Relaxed structures from a DFT study of SiMe3Cl adsorbed on amorphous SiO2 with 4.1 OH per nm²

They can include metastable forms and reference structures, such as a clean host or a free molecule. Learned potentials proposed many of the starting structures, and made any amorphous part.

A slab (C3ClH21O60Si30), relaxed in r2SCAN+rVV10 with the first 34 atoms held:
115
Lattice="12.0481 0 0 -0.1842 12.0409 0 0 0 32" pbc="T T F"
H 6.495 8.504 5
H 1.397 2.37 5.221
H 5.891 4.253 5.189
H 11.44 11.547 5.236
O 0.269 11.591 5.618
O 0.771 2.226 5.933
O 8.161 3.645 6.092
H 10.633 4.226 6.212
Si 6.606 3.958 6.436
Si 6.571 8.685 6.449
Si 0.771 0.764 6.654
O 7.192 10.182 6.744
H 2.94 4.14 6.884
Si 9.444 3.98 7.027
O 5.941 2.668 7.147
O 7.549 7.546 7.092
O 5.076 8.57 7.086
O 2.237 0.405 7.21
O 6.488 5.182 7.481
O 9.145 0.083 7.704
O 11.695 0.874 7.784
O 9.067 5.368 7.81
O 3.884 10.753 7.875
O 9.703 2.679 7.951
Si 7.654 6.183 7.968
Si 7.948 10.878 8
Si 3.326 0.06 8.346
Si 10.2 1.178 8.301
Si 4.285 9.267 8.312
O 8.806 9.659 8.647
O 2.967 8.441 8.835
O 6.863 11.426 9.101
O 5.329 9.28 9.562
O 2.308 11.819 9.685
Si 3.007 4.287 8.33
O 2.979 5.881 8.482
O 4.471 1.165 8.661
Si 5.365 2.517 8.67
O 4.382 3.749 8.988
O 1.8 3.557 9.133
O 7.317 6.417 9.535
Si 2.835 7.027 9.579
O 6.526 2.625 9.813
O 10.355 1.092 9.902
Si 9.197 9.469 10.214
O 1.385 6.833 10.286
O 10.686 9.988 10.492
O 11.73 3.272 10.556
O 4.122 7.03 10.583
Si 1.297 3.308 10.655
O 8.998 7.955 10.712
Si 7.11 11.487 10.705
O 9.049 3.177 10.771
Si 10.455 2.355 10.92
Si 4.957 8.4 10.91
O 7.97 0.858 11.027
Si 7.617 2.431 11.004
Si 7.652 7.079 10.965
Si 2.009 0.284 11.14
O 8.177 10.354 11.102
O 1.956 1.919 11.216
O 0.333 11.786 11.373
O 6.401 7.99 11.491
O 1.699 4.598 11.586
Si 1.163 6.132 11.737
O 5.868 11.326 11.731
O 3.968 9.262 11.849
Si 11.426 10.57 11.805
O 7.935 6.044 12.168
O 0.241 9.313 12.348
O 2.763 11.629 12.272
O 10.723 1.822 12.413
O 11.707 6.138 12.357
O 7.152 2.75 12.521
O 1.961 7.162 12.728
H 4.272 3.277 12.896
O 10.357 11.21 12.863
Si 3.368 10.28 12.955
H 3.897 4.999 13.078
Si 1.171 8.456 13.366
Si 5.954 11.278 13.382
Si 10.315 0.678 13.484
C 4.282 4.118 13.592
H 8.022 10.432 13.579
Si 8.24 6.454 13.726
O 9.693 7.2 13.748
O 8.752 0.913 13.812
Si 11.186 6.615 13.846
Si 7.404 1.84 13.872
H 5.324 4.313 13.861
O 2.286 9.496 13.882
O 7.121 10.255 13.873
O 4.567 10.688 13.939
O 6.228 0.733 13.952
H 7.01 8.309 14.148
O 7.094 7.369 14.371
O 0.144 7.77 14.421
Cl 1.353 3.193 14.504
O 8.375 5.099 14.621
O 11.192 0.805 14.827
H 11.947 1.4 14.856
H 11.833 4.715 14.896
H 9.29 4.947 14.921
O 11.098 5.346 14.86
H 7.607 3.691 15.053
Si 3.33 3.751 15.136
O 7.311 2.764 15.171
H 3.966 1.393 15.435
H 2.602 6.061 15.596
C 3.952 2.282 16.069
C 3.08 5.266 16.174
H 4.98 2.462 16.395
H 4.049 5.643 16.512
H 3.335 2.076 16.945
H 2.468 5.064 17.054

A slab (C3ClH21O60Si30), relaxed in r2SCAN+rVV10 with the first 34 atoms held:
115
Lattice="12.0481 0 0 -0.1842 12.0409 0 0 0 32" pbc="T T F"
H 6.495 8.504 5
H 1.397 2.37 5.221
H 5.891 4.253 5.189
H 11.44 11.547 5.236
O 0.269 11.591 5.618
O 0.771 2.226 5.933
O 8.161 3.645 6.092
H 10.633 4.226 6.212
Si 6.606 3.958 6.436
Si 6.571 8.685 6.449
Si 0.771 0.764 6.654
O 7.192 10.182 6.744
H 2.94 4.14 6.884
Si 9.444 3.98 7.027
O 5.941 2.668 7.147
O 7.549 7.546 7.092
O 5.076 8.57 7.086
O 2.237 0.405 7.21
O 6.488 5.182 7.481
O 9.145 0.083 7.704
O 11.695 0.874 7.784
O 9.067 5.368 7.81
O 3.884 10.753 7.875
O 9.703 2.679 7.951
Si 7.654 6.183 7.968
Si 7.948 10.878 8
Si 3.326 0.06 8.346
Si 10.2 1.178 8.301
Si 4.285 9.267 8.312
O 8.806 9.659 8.647
O 2.967 8.441 8.835
O 6.863 11.426 9.101
O 5.329 9.28 9.562
O 2.308 11.819 9.685
Si 3.007 4.287 8.33
O 2.978 5.881 8.483
O 4.471 1.165 8.661
Si 5.365 2.517 8.669
O 4.381 3.749 8.988
O 1.8 3.556 9.133
O 7.318 6.417 9.535
Si 2.834 7.027 9.579
O 6.527 2.626 9.812
O 10.356 1.093 9.902
Si 9.197 9.469 10.214
O 1.385 6.834 10.286
O 10.685 9.989 10.494
O 11.731 3.273 10.558
O 4.121 7.03 10.583
Si 1.298 3.307 10.656
O 8.998 7.955 10.713
Si 7.109 11.487 10.705
O 9.048 3.178 10.772
Si 10.455 2.356 10.921
Si 4.957 8.4 10.91
O 7.97 0.859 11.027
Si 7.616 2.431 11.004
Si 7.652 7.079 10.965
Si 2.009 0.284 11.14
O 8.177 10.355 11.102
O 1.956 1.918 11.217
O 0.333 11.785 11.374
O 6.401 7.99 11.491
O 1.701 4.598 11.586
Si 1.164 6.132 11.738
O 5.868 11.327 11.731
O 3.968 9.262 11.849
Si 11.425 10.571 11.807
O 7.935 6.045 12.169
O 2.763 11.629 12.272
O 10.723 1.822 12.413
O 11.708 6.136 12.359
O 0.239 9.314 12.351
O 7.148 2.75 12.52
O 1.961 7.162 12.728
H 4.299 3.322 12.929
O 10.359 11.213 12.866
Si 3.368 10.279 12.956
H 3.887 5.034 13.131
Si 1.17 8.455 13.367
Si 5.953 11.279 13.383
Si 10.312 0.681 13.486
C 4.283 4.153 13.637
H 8.021 10.433 13.576
Si 8.239 6.454 13.726
O 9.694 7.199 13.749
O 8.749 0.915 13.811
Si 11.186 6.613 13.847
Si 7.401 1.841 13.871
H 5.318 4.366 13.921
O 2.285 9.496 13.883
O 7.121 10.257 13.873
O 4.567 10.687 13.939
O 6.226 0.734 13.953
H 7.011 8.312 14.149
O 7.094 7.371 14.371
O 0.145 7.768 14.423
Cl 1.354 3.188 14.505
O 8.372 5.1 14.623
O 11.18 0.817 14.834
H 11.952 1.392 14.855
H 11.831 4.711 14.896
H 9.287 4.946 14.922
O 11.097 5.344 14.861
H 7.606 3.693 15.05
O 7.307 2.768 15.169
Si 3.322 3.748 15.165
H 3.969 1.389 15.424
H 2.58 6.046 15.667
C 3.946 2.266 16.075
C 3.053 5.24 16.232
H 4.971 2.444 16.41
H 4.016 5.612 16.591
H 3.325 2.04 16.943
H 2.431 5.016 17.1

A slab (C3ClH21O60Si30), relaxed in r2SCAN+rVV10 with the first 34 atoms held:
115
Lattice="12.0481 0 0 -0.1842 12.0409 0 0 0 32" pbc="T T F"
H 6.495 8.504 5
H 1.397 2.37 5.221
H 5.891 4.253 5.189
H 11.44 11.547 5.236
O 0.269 11.591 5.618
O 0.771 2.226 5.933
O 8.161 3.645 6.092
H 10.633 4.226 6.212
Si 6.606 3.958 6.436
Si 6.571 8.685 6.449
Si 0.771 0.764 6.654
O 7.192 10.182 6.744
H 2.94 4.14 6.884
Si 9.444 3.98 7.027
O 5.941 2.668 7.147
O 7.549 7.546 7.092
O 5.076 8.57 7.086
O 2.237 0.405 7.21
O 6.488 5.182 7.481
O 9.145 0.083 7.704
O 11.695 0.874 7.784
O 9.067 5.368 7.81
O 3.884 10.753 7.875
O 9.703 2.679 7.951
Si 7.654 6.183 7.968
Si 7.948 10.878 8
Si 3.326 0.06 8.346
Si 10.2 1.178 8.301
Si 4.285 9.267 8.312
O 8.806 9.659 8.647
O 2.967 8.441 8.835
O 6.863 11.426 9.101
O 5.329 9.28 9.562
O 2.308 11.819 9.685
Si 3.007 4.287 8.33
O 2.979 5.881 8.482
O 4.471 1.165 8.661
Si 5.365 2.517 8.67
O 4.382 3.749 8.988
O 1.801 3.557 9.133
O 7.317 6.417 9.535
Si 2.835 7.027 9.579
O 6.526 2.625 9.813
O 10.355 1.092 9.902
Si 9.197 9.469 10.214
O 1.385 6.833 10.285
O 10.686 9.988 10.492
O 11.73 3.272 10.556
O 4.122 7.03 10.583
Si 1.297 3.307 10.655
O 8.998 7.955 10.712
Si 7.11 11.486 10.705
O 9.049 3.177 10.771
Si 10.455 2.355 10.92
Si 4.957 8.4 10.91
O 7.97 0.858 11.027
Si 7.617 2.43 11.004
Si 7.652 7.079 10.965
Si 2.009 0.284 11.14
O 8.177 10.354 11.101
O 1.956 1.918 11.216
O 0.333 11.785 11.373
O 6.401 7.99 11.491
O 1.699 4.598 11.586
Si 1.163 6.132 11.737
O 5.868 11.325 11.731
O 3.968 9.262 11.849
Si 11.426 10.57 11.805
O 7.936 6.044 12.168
O 0.241 9.313 12.348
O 2.763 11.629 12.272
O 10.723 1.822 12.413
O 11.707 6.138 12.357
O 7.153 2.749 12.521
O 1.961 7.162 12.727
H 4.274 3.27 12.895
O 10.357 11.21 12.863
Si 3.368 10.28 12.955
H 3.897 4.993 13.071
Si 1.171 8.456 13.366
Si 5.954 11.278 13.382
Si 10.315 0.678 13.484
C 4.283 4.113 13.588
H 8.022 10.431 13.578
Si 8.24 6.453 13.726
O 9.694 7.2 13.748
O 8.753 0.914 13.813
Si 11.186 6.614 13.846
Si 7.405 1.839 13.872
H 5.325 4.311 13.855
O 2.286 9.495 13.882
O 7.121 10.254 13.873
O 4.567 10.688 13.939
O 6.229 0.733 13.952
H 7.01 8.308 14.149
O 7.094 7.368 14.372
O 0.145 7.769 14.421
Cl 1.355 3.192 14.504
O 8.376 5.098 14.62
O 11.193 0.805 14.826
H 11.948 1.401 14.856
H 11.834 4.715 14.895
H 9.291 4.946 14.92
O 11.098 5.346 14.86
H 7.606 3.691 15.054
Si 3.333 3.751 15.134
O 7.31 2.764 15.171
H 3.969 1.394 15.437
H 2.605 6.062 15.589
C 3.954 2.284 16.07
C 3.084 5.269 16.168
H 4.982 2.464 16.395
H 4.053 5.647 16.503
H 3.337 2.08 16.946
H 2.474 5.068 17.049

A slab (C3ClH21O60Si30), relaxed in r2SCAN+rVV10 with the first 34 atoms held:
115
Lattice="12.0481 0 0 -0.1842 12.0409 0 0 0 32" pbc="T T F"
H 6.495 8.504 5
H 1.397 2.37 5.221
H 5.891 4.253 5.189
H 11.44 11.547 5.236
O 0.269 11.591 5.618
O 0.771 2.226 5.933
O 8.161 3.645 6.092
H 10.633 4.226 6.212
Si 6.606 3.958 6.436
Si 6.571 8.685 6.449
Si 0.771 0.764 6.654
O 7.192 10.182 6.744
H 2.94 4.14 6.884
Si 9.444 3.98 7.027
O 5.941 2.668 7.147
O 7.549 7.546 7.092
O 5.076 8.57 7.086
O 2.237 0.405 7.21
O 6.488 5.182 7.481
O 9.145 0.083 7.704
O 11.695 0.874 7.784
O 9.067 5.368 7.81
O 3.884 10.753 7.875
O 9.703 2.679 7.951
Si 7.654 6.183 7.968
Si 7.948 10.878 8
Si 3.326 0.06 8.346
Si 10.2 1.178 8.301
Si 4.285 9.267 8.312
O 8.806 9.659 8.647
O 2.967 8.441 8.835
O 6.863 11.426 9.101
O 5.329 9.28 9.562
O 2.308 11.819 9.685
Si 3.007 4.287 8.33
O 2.979 5.881 8.482
O 4.471 1.165 8.661
Si 5.365 2.517 8.67
O 4.381 3.749 8.988
O 1.8 3.558 9.133
O 7.317 6.417 9.535
Si 2.835 7.026 9.579
O 6.527 2.626 9.813
O 10.355 1.092 9.902
Si 9.197 9.469 10.214
O 1.385 6.833 10.286
O 10.686 9.987 10.492
O 11.73 3.272 10.558
O 4.122 7.03 10.582
Si 1.298 3.307 10.656
O 8.998 7.955 10.712
Si 7.11 11.486 10.705
O 9.048 3.177 10.773
Si 10.455 2.355 10.921
Si 4.957 8.4 10.91
O 7.969 0.858 11.028
Si 7.616 2.431 11.005
Si 7.652 7.079 10.965
Si 2.008 0.283 11.14
O 8.178 10.354 11.101
O 1.956 1.918 11.216
O 0.333 11.784 11.374
O 6.401 7.99 11.491
O 1.701 4.597 11.587
Si 1.164 6.131 11.738
O 5.868 11.324 11.73
O 3.967 9.261 11.848
Si 11.425 10.569 11.805
O 7.935 6.044 12.167
O 0.239 9.312 12.349
O 2.763 11.629 12.272
O 10.723 1.821 12.414
O 11.708 6.136 12.358
O 7.148 2.75 12.521
O 1.961 7.161 12.728
H 4.279 3.313 12.922
O 10.355 11.209 12.862
Si 3.367 10.279 12.955
H 3.889 5.028 13.141
Si 1.17 8.455 13.367
Si 5.953 11.277 13.382
Si 10.312 0.677 13.484
C 4.275 4.137 13.638
H 8.021 10.431 13.576
Si 8.24 6.451 13.725
O 9.694 7.198 13.748
O 8.749 0.914 13.81
Si 11.187 6.613 13.846
Si 7.401 1.839 13.871
H 5.312 4.333 13.923
O 2.285 9.495 13.882
O 7.121 10.254 13.873
O 4.567 10.686 13.939
O 6.226 0.732 13.951
H 7.01 8.307 14.148
O 7.095 7.367 14.372
O 0.144 7.768 14.422
Cl 1.34 3.179 14.495
O 8.375 5.096 14.619
O 11.187 0.801 14.829
H 11.941 1.398 14.861
H 11.831 4.708 14.89
H 9.29 4.944 14.92
O 11.098 5.344 14.86
H 7.604 3.689 15.055
O 7.306 2.763 15.172
Si 3.31 3.724 15.162
H 3.95 1.361 15.404
H 2.56 6.015 15.682
C 3.929 2.233 16.06
C 3.039 5.208 16.24
H 4.954 2.408 16.396
H 4.001 5.582 16.599
H 3.308 2.004 16.927
H 2.42 4.974 17.108

A slab (C3ClH21O60Si30), relaxed in r2SCAN+rVV10 with the first 34 atoms held:
115
Lattice="12.0481 0 0 -0.1842 12.0409 0 0 0 32" pbc="T T F"
H 6.495 8.504 5
H 1.397 2.37 5.221
H 5.891 4.253 5.189
H 11.44 11.547 5.236
O 0.269 11.591 5.618
O 0.771 2.226 5.933
O 8.161 3.645 6.092
H 10.633 4.226 6.212
Si 6.606 3.958 6.436
Si 6.571 8.685 6.449
Si 0.771 0.764 6.654
O 7.192 10.182 6.744
H 2.94 4.14 6.884
Si 9.444 3.98 7.027
O 5.941 2.668 7.147
O 7.549 7.546 7.092
O 5.076 8.57 7.086
O 2.237 0.405 7.21
O 6.488 5.182 7.481
O 9.145 0.083 7.704
O 11.695 0.874 7.784
O 9.067 5.368 7.81
O 3.884 10.753 7.875
O 9.703 2.679 7.951
Si 7.654 6.183 7.968
Si 7.948 10.878 8
Si 3.326 0.06 8.346
Si 10.2 1.178 8.301
Si 4.285 9.267 8.312
O 8.806 9.659 8.647
O 2.967 8.441 8.835
O 6.863 11.426 9.101
O 5.329 9.28 9.562
O 2.308 11.819 9.685
Si 3.017 4.298 8.332
O 3.007 5.894 8.466
O 4.471 1.165 8.659
Si 5.368 2.515 8.671
O 4.387 3.749 8.988
O 1.808 3.603 9.161
O 7.315 6.415 9.535
Si 2.846 7.023 9.578
O 6.531 2.619 9.814
O 10.353 1.091 9.901
Si 9.201 9.465 10.211
O 1.403 6.794 10.291
O 11.727 3.278 10.547
O 10.694 9.977 10.48
O 4.129 7.031 10.583
Si 1.294 3.313 10.671
O 8.998 7.952 10.71
Si 7.114 11.484 10.705
O 9.049 3.174 10.78
Si 10.459 2.355 10.917
Si 4.958 8.405 10.912
O 7.973 0.854 11.037
Si 7.616 2.426 11.009
Si 7.648 7.082 10.962
Si 2.016 0.287 11.142
O 8.189 10.357 11.1
O 1.95 1.92 11.211
O 0.337 11.787 11.355
O 6.405 8.002 11.488
O 1.672 4.578 11.656
O 5.875 11.317 11.732
Si 1.163 6.13 11.757
Si 11.445 10.564 11.783
O 3.969 9.259 11.855
O 7.917 6.05 12.173
O 0.268 9.312 12.321
O 2.767 11.621 12.264
O 10.746 1.812 12.402
O 11.701 6.161 12.368
O 7.151 2.744 12.527
O 1.962 7.167 12.736
H 4.102 4.891 12.758
O 10.381 11.196 12.851
Si 3.378 10.286 12.961
Si 1.182 8.469 13.362
Si 5.974 11.264 13.383
Si 10.348 0.66 13.466
H 5.639 4.491 13.518
H 8.035 10.387 13.515
C 4.665 4.95 13.692
Si 8.213 6.494 13.722
O 9.671 7.237 13.718
O 8.807 0.953 13.834
Si 11.164 6.665 13.84
Si 7.432 1.838 13.876
H 4.823 6.006 13.931
O 2.295 9.502 13.889
O 7.144 10.229 13.852
O 4.586 10.68 13.939
O 6.298 0.701 13.971
H 7.027 8.379 14.138
H 1.505 4.573 14.327
O 7.083 7.434 14.357
O 0.133 7.808 14.416
Cl 3.425 2.122 14.534
O 8.34 5.155 14.643
O 11.314 0.7 14.76
O 11.054 5.418 14.888
H 7.598 3.715 15.028
H 9.243 5.019 14.979
Si 3.761 4.103 15.071
O 7.365 2.774 15.17
H 11.883 5.054 15.224
C 2.032 4.794 15.259
H 11.251 1.434 15.372
H 2.03 5.871 15.44
H 1.533 4.285 16.09
H 5.596 3.586 16.623
C 4.664 4.147 16.688
H 4.901 5.18 16.957
H 4.058 3.714 17.486
